Relaxed structures from a DFT study of interstitial Rh in SiC (P63mc)

They can include metastable forms and reference structures, such as a clean host or a free molecule. Learned potentials proposed many of the starting structures, and made any amorphous part.

A periodic cell (C200RhSi200, charge +1, net moment 2 μB), relaxed in r2SCAN:
401
Lattice="15.3893 0 0 -7.6947 13.3275 0 0 0 20.1545" pbc="T T T"
Si 1.538 2.667 -0.001
Si 0 5.331 -0.001
Si 3.076 5.331 -0.001
C 9.233 5.216 1.837
C -2.978 10.72 1.837
C 6.055 10.72 1.837
C 3.085 0.008 1.89
C 6.168 0.012 1.882
C 9.233 0 1.883
C 12.298 0.012 1.882
C 15.382 0.008 1.89
C 7.691 2.649 1.882
C 10.775 2.649 1.882
C -1.54 2.665 1.888
C 1.538 2.667 1.89
C 4.617 2.665 1.888
C 0 5.331 1.89
C 3.077 5.331 1.89
C 6.152 5.321 1.89
C 12.314 5.321 1.89
C -4.574 7.972 1.861
C -1.529 8 1.89
C 1.538 7.998 1.888
C 4.606 7.999 1.89
C 7.65 7.972 1.861
C -6.156 10.713 1.861
C 0.016 10.668 1.882
C 3.061 10.668 1.882
Si 9.233 6.901 2.433
Si -4.438 9.878 2.433
Si 7.514 9.878 2.433
Si -0.002 1.785 2.521
Si 3.079 1.785 2.521
Si 6.156 1.777 2.518
Si 9.233 1.77 2.518
Si 12.31 1.777 2.518
Si -1.534 4.438 2.521
Si 1.538 4.443 2.521
Si 4.611 4.438 2.521
Si 7.673 4.403 2.519
Si 10.793 4.403 2.519
Si -3.055 7.095 2.524
Si 0.007 7.106 2.521
Si 3.07 7.106 2.521
Si 6.131 7.095 2.524
Si -1.495 9.775 2.519
Si 1.538 9.775 2.518
Si 4.572 9.775 2.519
Si 0.006 12.443 2.518
Si 3.071 12.443 2.518
Si -6.156 12.467 2.524
Si -3.055 12.478 2.519
Si 6.132 12.478 2.519
Rh 9.233 8.885 3.313
C -0.002 1.781 4.416
C 3.078 1.781 4.416
C 6.155 1.777 4.415
C 9.233 1.774 4.415
C 12.311 1.777 4.415
C -1.536 4.44 4.416
C 1.538 4.443 4.416
C 4.613 4.44 4.416
C 7.691 4.429 4.414
C 10.775 4.429 4.414
C -3.061 7.099 4.42
C 0.003 7.107 4.416
C 3.073 7.107 4.416
C 6.138 7.099 4.42
C -1.526 9.778 4.414
C 1.538 9.774 4.415
C 4.603 9.778 4.414
C -3.068 12.449 4.414
C 0.002 12.441 4.415
C 3.075 12.441 4.415
C 6.145 12.449 4.414
C -6.156 12.459 4.42
C 9.233 7.035 4.476
C -4.554 9.811 4.476
C 7.63 9.811 4.476
Si 3.086 0.011 5.044
Si 6.164 0.007 5.044
Si 9.233 0 5.042
Si 12.302 0.006 5.044
Si 15.38 0.011 5.044
Si -1.54 2.666 5.042
Si 1.538 2.668 5.042
Si 4.617 2.666 5.042
Si 7.693 2.655 5.044
Si 10.773 2.655 5.044
Si 0.001 5.33 5.042
Si 3.076 5.33 5.042
Si 6.15 5.319 5.044
Si 12.316 5.319 5.044
Si -1.526 7.999 5.044
Si 1.538 7.997 5.042
Si 4.603 7.999 5.044
Si 0.009 10.667 5.044
Si 3.068 10.667 5.044
Si 9.233 5.284 5.062
Si -4.561 7.964 5.105
Si 7.638 7.964 5.105
Si -6.156 10.727 5.105
Si -3.037 10.686 5.062
Si 6.114 10.686 5.062
C 3.08 0.002 6.931
C 6.158 0.002 6.931
C 9.233 0 6.93
C 12.308 0.002 6.931
C 15.386 0.002 6.931
C -1.54 2.666 6.929
C 1.538 2.666 6.929
C 4.617 2.666 6.93
C 7.694 2.663 6.931
C 10.772 2.663 6.931
C 0 5.331 6.929
C 3.077 5.331 6.929
C 6.156 5.329 6.931
C 9.233 5.318 6.944
C 12.311 5.329 6.931
C -1.537 7.999 6.931
C 1.538 7.997 6.93
C 4.614 7.999 6.931
C -3.066 10.669 6.944
C 0.002 10.664 6.931
C 3.075 10.664 6.931
C 6.143 10.669 6.944
C -4.611 7.993 6.963
C 7.688 7.993 6.963
C -6.156 10.669 6.963
Si 1.538 0.891 7.563
Si 4.619 0.891 7.564
Si 7.695 0.888 7.564
Si 10.771 0.888 7.564
Si 13.847 0.891 7.564
Si 9.233 3.543 7.572
Si 0 3.554 7.561
Si 3.077 3.554 7.561
Si 6.155 3.551 7.564
Si 12.311 3.551 7.564
Si -1.538 6.219 7.563
Si 1.538 6.22 7.561
Si 4.615 6.219 7.563
Si 7.693 6.207 7.577
Si 10.773 6.207 7.576
Si -3.066 8.891 7.577
Si 0.003 8.887 7.564
Si 3.074 8.887 7.564
Si 6.143 8.891 7.577
Si 9.233 8.885 7.579
Si -4.606 11.559 7.576
Si -1.53 11.556 7.572
Si 1.538 11.552 7.564
Si 4.607 11.556 7.572
Si 7.683 11.559 7.576
C 1.538 0.889 9.456
C 4.617 0.889 9.457
C 7.695 0.889 9.457
C 10.772 0.889 9.457
C 13.849 0.889 9.457
C 0 3.554 9.455
C 3.077 3.554 9.455
C 6.155 3.553 9.457
C 9.233 3.55 9.462
C 12.311 3.554 9.457
C -1.54 6.22 9.456
C 1.539 6.22 9.455
C 4.617 6.22 9.456
C 7.694 6.216 9.464
C 10.772 6.216 9.464
C -3.075 8.887 9.464
C 0 8.886 9.457
C 3.077 8.886 9.457
C 6.152 8.887 9.464
C 9.233 8.885 9.465
C -4.614 11.553 9.464
C -1.536 11.553 9.462
C 1.538 11.551 9.457
C 4.613 11.553 9.462
C 7.691 11.553 9.464
Si -0.001 0.003 10.083
Si 3.078 0.003 10.083
Si 6.156 0.002 10.082
Si 9.233 0 10.08
Si 12.31 0.002 10.082
Si -1.539 2.666 10.08
Si 1.538 2.667 10.079
Si 4.616 2.666 10.08
Si 7.693 2.664 10.082
Si 10.773 2.664 10.082
Si -3.076 5.329 10.083
Si 0 5.331 10.079
Si 3.077 5.331 10.079
Si 6.153 5.329 10.083
Si 9.233 5.327 10.086
Si -4.615 7.996 10.085
Si -1.536 7.996 10.083
Si 1.538 7.996 10.08
Si 4.613 7.996 10.083
Si 7.692 7.996 10.085
Si -6.156 10.665 10.085
Si -3.075 10.665 10.086
Si 0.001 10.663 10.082
Si 3.075 10.663 10.082
Si 6.152 10.665 10.086
C 0 0.002 11.969
C 3.077 0.002 11.969
C 6.155 0.001 11.968
C 9.233 0 11.967
C 12.311 0.001 11.968
C -1.539 2.666 11.967
C 1.539 2.666 11.967
C 4.616 2.666 11.967
C 7.693 2.666 11.968
C 10.773 2.666 11.968
C -3.077 5.331 11.969
C 0 5.331 11.967
C 3.077 5.331 11.967
C 6.154 5.331 11.969
C 9.233 5.33 11.971
C -4.617 7.997 11.97
C -1.538 7.996 11.969
C 1.539 7.996 11.967
C 4.615 7.996 11.969
C 7.694 7.997 11.97
C -6.156 10.663 11.97
C -3.077 10.663 11.971
C 0 10.662 11.968
C 3.077 10.662 11.968
C 6.154 10.663 11.971
Si 0 1.779 12.598
Si 3.077 1.779 12.598
Si 6.154 1.778 12.597
Si 9.233 1.777 12.597
Si 12.312 1.778 12.597
Si -1.538 4.443 12.598
Si 1.539 4.443 12.598
Si 4.615 4.443 12.598
Si 7.693 4.442 12.598
Si 10.773 4.442 12.598
Si -3.077 7.108 12.599
Si 0.001 7.107 12.598
Si 3.076 7.107 12.598
Si 6.154 7.108 12.599
Si 9.233 7.108 12.599
Si -4.617 9.774 12.599
Si -1.538 9.773 12.598
Si 1.538 9.773 12.597
Si 4.615 9.773 12.598
Si 7.694 9.774 12.599
Si -6.156 12.441 12.599
Si -3.078 12.441 12.598
Si 0 12.439 12.597
Si 3.077 12.439 12.597
Si 6.155 12.441 12.598
C 0 1.778 14.493
C 3.077 1.778 14.493
C 6.154 1.778 14.49
C 9.233 1.778 14.49
C 12.313 1.778 14.49
C -1.538 4.443 14.493
C 1.539 4.443 14.493
C 4.615 4.443 14.493
C 7.693 4.443 14.492
C 10.773 4.443 14.492
C -3.078 7.108 14.493
C 0 7.107 14.493
C 3.077 7.107 14.493
C 6.155 7.108 14.493
C 9.233 7.108 14.493
C -4.617 9.774 14.493
C -1.539 9.773 14.492
C 1.538 9.772 14.49
C 4.616 9.773 14.492
C 7.694 9.774 14.493
C -6.156 12.44 14.493
C -3.079 12.44 14.492
C -0.001 12.439 14.49
C 3.078 12.439 14.49
C 6.156 12.44 14.492
Si 0 0.002 15.113
Si 3.077 0.002 15.113
Si 6.155 0.002 15.11
Si 9.233 0 15.11
Si 12.311 0.002 15.11
Si -1.539 2.666 15.114
Si 1.539 2.667 15.115
Si 4.616 2.666 15.114
Si 7.693 2.665 15.11
Si 10.774 2.665 15.11
Si -3.077 5.331 15.113
Si 0 5.331 15.115
Si 3.077 5.331 15.115
Si 6.154 5.331 15.113
Si 9.233 5.33 15.11
Si -4.617 7.997 15.112
Si -1.538 7.996 15.113
Si 1.539 7.996 15.114
Si 4.615 7.996 15.113
Si 7.694 7.997 15.112
Si -6.156 10.663 15.112
Si -3.077 10.663 15.11
Si 0.001 10.661 15.11
Si 3.076 10.661 15.11
Si 6.154 10.663 15.11
C 0 0.003 17.002
C 3.077 0.003 17.002
C 6.155 0.003 16.997
C 9.233 0 16.999
C 12.311 0.003 16.997
C -1.539 2.666 17.004
C 1.538 2.666 17.005
C 4.616 2.666 17.004
C 7.692 2.664 16.997
C 10.774 2.664 16.997
C -3.077 5.33 17.002
C 0 5.331 17.005
C 3.077 5.331 17.005
C 6.153 5.33 17.002
C 9.233 5.328 17
C -4.616 7.996 17.003
C -1.538 7.996 17.002
C 1.538 7.996 17.004
C 4.614 7.996 17.002
C 7.693 7.996 17.003
C -6.156 10.663 17.003
C -3.076 10.664 17
C 0.002 10.661 16.997
C 3.075 10.661 16.997
C 6.153 10.664 17
Si 1.538 0.89 17.633
Si 4.617 0.89 17.63
Si 7.695 0.889 17.626
Si 10.771 0.889 17.626
Si 13.849 0.89 17.63
Si 9.233 3.545 17.618
Si 0 3.555 17.634
Si 3.077 3.554 17.634
Si 6.155 3.553 17.63
Si 12.311 3.553 17.63
Si -1.538 6.219 17.633
Si 1.538 6.22 17.634
Si 4.615 6.219 17.633
Si 7.692 6.216 17.624
Si 10.774 6.216 17.624
Si -3.074 8.886 17.624
Si 0.001 8.886 17.63
Si 3.076 8.886 17.63
Si 6.151 8.886 17.624
Si 9.233 8.885 17.626
Si -4.615 11.554 17.624
Si -1.532 11.555 17.618
Si 1.538 11.552 17.626
Si 4.609 11.555 17.618
Si 7.692 11.554 17.624
C 1.538 0.888 19.532
C 4.618 0.89 19.528
C 7.696 0.888 19.522
C 10.77 0.888 19.522
C 13.848 0.89 19.528
C 9.233 3.535 19.509
C -0.001 3.554 19.531
C 3.077 3.554 19.531
C 6.155 3.553 19.528
C 12.311 3.553 19.528
C -1.54 6.22 19.531
C 1.538 6.22 19.531
C 4.617 6.22 19.532
C 7.695 6.212 19.522
C 10.771 6.212 19.522
C -3.072 8.89 19.522
C 0.001 8.887 19.528
C 3.076 8.887 19.528
C 6.149 8.89 19.522
C 9.233 8.885 19.528
C -4.61 11.554 19.522
C -1.523 11.561 19.509
C 1.538 11.553 19.522
C 4.6 11.561 19.509
C 7.687 11.554 19.522
Si 6.16 0.005 20.144
Si 9.233 0 20.146
Si 12.306 0.005 20.144
Si 7.692 2.659 20.144
Si 10.774 2.659 20.144
Si 9.233 5.302 20.105
Si -4.612 7.994 20.128
Si 7.689 7.994 20.128
Si -6.156 10.669 20.128
Si -3.053 10.677 20.105
Si 0.006 10.664 20.144
Si 3.071 10.664 20.144
Si 6.13 10.677 20.105
Si -0.003 0.004 20.15
Si 3.08 0.004 20.15
Si -1.539 2.666 20.151
Si 4.616 2.666 20.151
Si -3.076 5.328 20.15
Si 6.153 5.328 20.15
Si -1.535 7.997 20.15
Si 1.538 7.997 20.151
Si 4.612 7.997 20.15

A periodic cell (C200RhSi200, net moment 1 μB), relaxed in r2SCAN:
401
Lattice="15.3893 0 0 -7.6947 13.3275 0 0 0 20.1545" pbc="T T T"
Si 6.169 0 0.003
Si -0.008 5.345 0
Si 3.082 5.346 0.001
Si -1.539 7.997 0
Si 1.538 8 0.001
Si 4.616 7.999 0
Si 7.693 8.003 0.001
Si -6.156 10.676 0.005
Si -3.068 10.652 0.005
Si 0.002 10.662 0.002
Si 3.075 10.664 0.001
Si 6.145 10.656 0.003
Rh 1.437 0.645 1.458
C 14.952 0.122 1.791
C 9.224 0.003 1.887
C 12.234 0.004 1.887
C 4.644 2.686 1.885
C 7.696 2.67 1.888
C 10.755 2.674 1.885
C 13.789 2.725 1.877
C 1.543 2.797 1.882
C 6.16 5.338 1.888
C 9.229 5.333 1.888
C 12.299 5.345 1.886
C -0.008 5.352 1.891
C 3.088 5.354 1.891
C -1.534 7.99 1.89
C 1.541 7.998 1.891
C 4.617 7.996 1.89
C 7.694 7.995 1.893
C 10.782 7.975 1.888
C -3.049 10.631 1.899
C 6.146 10.642 1.896
C 9.261 10.587 1.903
C 0.009 10.658 1.893
C 3.075 10.66 1.892
C -4.381 13.293 1.912
C -1.491 13.322 1.893
Si 6.171 1.773 2.522
Si 9.228 1.779 2.518
Si 12.283 1.782 2.516
Si 7.694 4.445 2.519
Si 10.766 4.447 2.518
Si -1.556 4.477 2.519
Si 1.542 4.489 2.529
Si 4.623 4.459 2.52
Si -3.074 7.104 2.521
Si 0.002 7.115 2.522
Si 3.083 7.117 2.522
Si 6.157 7.109 2.52
Si 9.233 7.105 2.521
Si -4.582 9.725 2.531
Si -1.519 9.755 2.524
Si 1.543 9.769 2.522
Si 4.611 9.762 2.523
Si 7.691 9.763 2.536
Si 0.021 12.435 2.524
Si 3.044 12.437 2.522
Si 6.043 12.408 2.539
Si 3.154 1.817 2.583
Si -0.115 1.868 2.588
Si -2.979 12.397 2.55
Si -5.897 12.241 2.664
C -0.014 1.784 4.446
C 3.088 1.777 4.448
C 6.159 1.773 4.421
C 9.233 1.775 4.416
C 12.309 1.775 4.417
C -1.539 4.444 4.418
C 4.618 4.442 4.419
C 7.695 4.441 4.416
C 10.773 4.441 4.415
C 1.541 4.455 4.424
C -3.073 7.103 4.419
C 0.003 7.108 4.419
C 3.081 7.109 4.419
C 6.157 7.106 4.418
C 9.236 7.105 4.418
C -4.603 9.759 4.429
C -1.528 9.764 4.421
C 1.543 9.77 4.418
C 4.616 9.768 4.42
C 7.698 9.768 4.431
C -3.042 12.421 4.441
C 0.011 12.434 4.421
C 3.074 12.435 4.419
C 6.14 12.422 4.427
C -6.124 12.394 4.483
Si 1.538 2.674 5.043
Si 7.697 2.665 5.041
Si 10.77 2.665 5.039
Si -3.078 5.329 5.042
Si 0 5.334 5.044
Si 3.08 5.334 5.044
Si 6.158 5.33 5.041
Si 9.234 5.328 5.04
Si -4.61 7.984 5.048
Si -1.534 7.991 5.044
Si 1.542 7.995 5.042
Si 4.618 7.994 5.043
Si 7.696 7.989 5.045
Si 0.007 10.658 5.044
Si 3.079 10.659 5.042
Si 1.542 13.326 5.044
Si 4.611 13.325 5.045
Si 7.692 13.313 5.023
Si 4.629 2.669 5.056
Si 13.837 2.671 5.058
Si -3.061 10.648 5.056
Si 9.245 10.623 5.085
Si 6.152 10.652 5.051
Si -4.584 13.318 5.063
Si -1.52 13.323 5.054
C 6.165 0 6.94
C 9.236 0 6.933
C 1.54 2.665 6.931
C 4.623 2.666 6.939
C 7.697 2.665 6.931
C 10.773 2.664 6.929
C 13.846 2.666 6.939
C -3.078 5.328 6.931
C 0 5.33 6.932
C 3.081 5.33 6.932
C 6.158 5.329 6.93
C 9.235 5.328 6.93
C -1.537 7.993 6.933
C 1.541 7.995 6.93
C 4.619 7.994 6.931
C 7.697 7.991 6.934
C 10.775 7.989 6.936
C -3.072 10.654 6.941
C 0.004 10.659 6.932
C 3.08 10.66 6.931
C 6.157 10.656 6.936
C -7.691 13.32 6.92
C -4.605 13.323 6.943
C 4.616 13.326 6.932
C 9.239 10.644 6.957
Si 1.541 0.885 7.556
Si 4.626 0.888 7.569
Si 7.7 0.889 7.565
Si 10.774 0.888 7.562
Si 13.853 0.884 7.557
Si 0 3.553 7.561
Si 3.08 3.553 7.562
Si 6.16 3.554 7.564
Si 9.235 3.553 7.56
Si 12.309 3.553 7.565
Si -1.539 6.217 7.562
Si 1.54 6.218 7.56
Si 4.619 6.218 7.562
Si 7.696 6.215 7.562
Si 10.774 6.214 7.563
Si -3.075 8.878 7.566
Si 0.002 8.882 7.561
Si 3.08 8.883 7.561
Si 6.157 8.88 7.564
Si 9.236 8.871 7.575
Si -4.61 11.543 7.571
Si -1.534 11.548 7.565
Si 1.542 11.549 7.561
Si 4.618 11.548 7.561
Si 7.696 11.545 7.564
C 1.54 0.887 9.451
C 4.62 0.888 9.46
C 7.697 0.889 9.458
C 10.773 0.889 9.455
C 13.852 0.886 9.452
C 0 3.554 9.454
C 3.079 3.553 9.455
C 6.158 3.554 9.458
C 9.234 3.554 9.455
C 12.31 3.554 9.457
C -1.54 6.218 9.456
C 1.54 6.219 9.454
C 4.618 6.219 9.455
C 7.695 6.217 9.457
C 10.772 6.217 9.457
C -3.077 8.881 9.459
C 0.001 8.884 9.456
C 3.079 8.884 9.455
C 6.157 8.882 9.457
C 9.234 8.878 9.464
C -4.614 11.548 9.461
C -1.537 11.549 9.458
C 4.617 11.549 9.455
C 7.696 11.548 9.456
C 1.54 11.55 9.456
Si 3.079 -0.001 10.077
Si 6.159 0 10.079
Si 9.235 0 10.078
Si 12.312 -0.001 10.075
Si -1.539 2.665 10.074
Si 1.539 2.665 10.074
Si 4.619 2.666 10.079
Si 7.696 2.666 10.08
Si 10.772 2.665 10.078
Si -3.078 5.33 10.079
Si 0 5.331 10.076
Si 3.079 5.331 10.076
Si 6.157 5.331 10.079
Si 9.234 5.33 10.079
Si -4.616 7.992 10.083
Si -1.538 7.995 10.079
Si 1.54 7.996 10.077
Si 4.617 7.995 10.078
Si 7.694 7.993 10.082
Si -6.155 10.659 10.079
Si -3.075 10.659 10.08
Si 0.002 10.661 10.079
Si 3.078 10.661 10.077
Si 6.156 10.66 10.077
Si -7.694 13.326 10.075
C -0.001 0 11.962
C 3.078 0 11.964
C 6.157 0 11.966
C 9.233 0.001 11.965
C 12.31 0 11.962
C -1.541 2.667 11.962
C 1.539 2.667 11.961
C 4.617 2.667 11.965
C 7.694 2.667 11.967
C 10.77 2.667 11.965
C -3.079 5.332 11.966
C -0.001 5.333 11.962
C 3.078 5.333 11.963
C 6.156 5.332 11.967
C 9.233 5.332 11.967
C -4.617 7.996 11.969
C -1.539 7.997 11.967
C 1.539 7.997 11.965
C 4.616 7.997 11.966
C 7.694 7.996 11.969
C -6.156 10.661 11.966
C -3.077 10.661 11.966
C 0 10.662 11.966
C 3.077 10.662 11.964
C 6.155 10.661 11.964
Si -0.001 1.778 12.589
Si 3.078 1.778 12.591
Si 6.156 1.778 12.595
Si 9.232 1.777 12.596
Si 12.309 1.778 12.591
Si -1.54 4.445 12.591
Si 1.538 4.446 12.589
Si 4.616 4.444 12.595
Si 7.694 4.443 12.597
Si 10.771 4.444 12.596
Si -3.078 7.109 12.598
Si 0 7.11 12.595
Si 3.077 7.109 12.595
Si 6.154 7.109 12.598
Si 9.233 7.108 12.598
Si -4.617 9.773 12.596
Si -1.538 9.773 12.596
Si 1.539 9.774 12.596
Si 4.615 9.774 12.594
Si 7.693 9.773 12.595
Si -6.157 12.439 12.591
Si -3.077 12.439 12.592
Si 0 12.439 12.595
Si 3.076 12.439 12.592
Si 6.153 12.439 12.589
C -0.003 1.78 14.48
C 3.077 1.78 14.483
C 6.155 1.778 14.488
C 9.231 1.778 14.49
C 12.307 1.779 14.484
C -1.541 4.449 14.483
C 4.615 4.446 14.488
C 7.693 4.445 14.492
C 10.77 4.445 14.49
C 1.537 4.451 14.48
C -3.079 7.112 14.492
C -0.001 7.113 14.489
C 3.076 7.112 14.489
C 6.154 7.111 14.493
C 9.232 7.11 14.493
C -4.617 9.775 14.49
C -1.539 9.775 14.49
C 1.537 9.775 14.491
C 4.613 9.774 14.488
C 7.692 9.775 14.489
C -6.158 12.44 14.483
C -3.076 12.439 14.483
C -0.001 12.439 14.489
C 3.072 12.439 14.485
C 6.149 12.439 14.48
Si 3.08 0 15.1
Si 6.156 0 15.109
Si 9.23 0.001 15.111
Si 12.304 0 15.102
Si 15.382 0 15.098
Si -1.543 2.673 15.098
Si 1.536 2.675 15.097
Si 4.616 2.669 15.106
Si 7.693 2.667 15.113
Si 10.769 2.668 15.11
Si -3.08 5.335 15.111
Si -0.002 5.337 15.107
Si 3.076 5.336 15.109
Si 6.154 5.334 15.114
Si 9.231 5.333 15.114
Si -4.619 8 15.115
Si -1.54 7.999 15.114
Si 1.537 7.999 15.114
Si 4.614 7.999 15.114
Si 7.693 7.999 15.115
Si -6.158 10.664 15.107
Si -3.077 10.663 15.11
Si -0.001 10.663 15.114
Si 3.075 10.664 15.113
Si 6.15 10.663 15.108
C 6.156 0.001 16.997
C 9.228 0.001 17
C 12.297 0 16.985
C 15.375 0.001 16.98
C -1.547 2.679 16.98
C 1.535 2.681 16.976
C 4.617 2.671 16.992
C 7.692 2.668 17.001
C 10.767 2.67 16.998
C -3.082 5.338 16.999
C -0.003 5.339 16.996
C 3.076 5.339 16.997
C 6.154 5.335 17.003
C 9.23 5.335 17.002
C -4.62 8.001 17.004
C -1.54 8 17.003
C 1.537 8 17.003
C 4.614 8 17.003
C 7.692 8.001 17.004
C -3.077 10.663 16.999
C -0.002 10.664 17.004
C 3.074 10.665 17.003
C 6.148 10.663 16.995
C 9.231 10.663 16.994
C -4.613 13.326 16.982
Si 1.535 0.898 17.578
Si 4.62 0.896 17.616
Si 7.692 0.891 17.631
Si 10.764 0.892 17.627
Si 13.827 0.904 17.593
Si -0.009 3.562 17.614
Si 3.079 3.561 17.617
Si 6.154 3.558 17.631
Si 9.229 3.558 17.631
Si 12.304 3.562 17.625
Si -1.542 6.224 17.631
Si 1.536 6.223 17.632
Si 4.615 6.224 17.632
Si 7.692 6.224 17.634
Si 10.768 6.224 17.632
Si -3.079 8.887 17.634
Si -0.002 8.888 17.635
Si 3.075 8.888 17.634
Si 6.152 8.888 17.633
Si 9.231 8.889 17.636
Si -4.618 11.548 17.618
Si 7.688 11.546 17.613
Si -1.541 11.553 17.633
Si 1.536 11.553 17.634
Si 4.613 11.555 17.629
C 1.538 0.935 19.41
C 4.642 0.901 19.509
C 7.695 0.893 19.526
C 10.754 0.896 19.522
C 13.788 0.919 19.469
C -0.022 3.576 19.51
C 3.094 3.577 19.512
C 6.155 3.56 19.527
C 9.227 3.561 19.527
C 12.298 3.567 19.521
C -1.545 6.226 19.527
C 1.537 6.224 19.529
C 4.618 6.228 19.528
C 7.693 6.226 19.53
C 10.766 6.225 19.526
C -3.077 8.883 19.53
C -0.001 8.887 19.532
C 3.076 8.888 19.531
C 6.151 8.885 19.53
C 9.232 8.895 19.534
C -4.608 11.531 19.516
C 7.679 11.528 19.508
C -1.538 11.551 19.532
C 1.537 11.553 19.531
C 4.612 11.555 19.529
Si 7.582 13.301 20.046
Si 12.283 0.008 20.149
Si 1.536 2.737 20.097
Si 4.617 2.673 20.148
Si 10.763 2.672 20.148
Si 13.833 2.68 20.139
Si 12.304 5.34 20.15
Si -4.551 13.295 20.091
Si 9.227 0.004 20.152
Si 7.692 2.67 20.151
Si 6.155 5.337 20.152
Si 9.229 5.336 20.152
Si -4.619 7.999 20.152
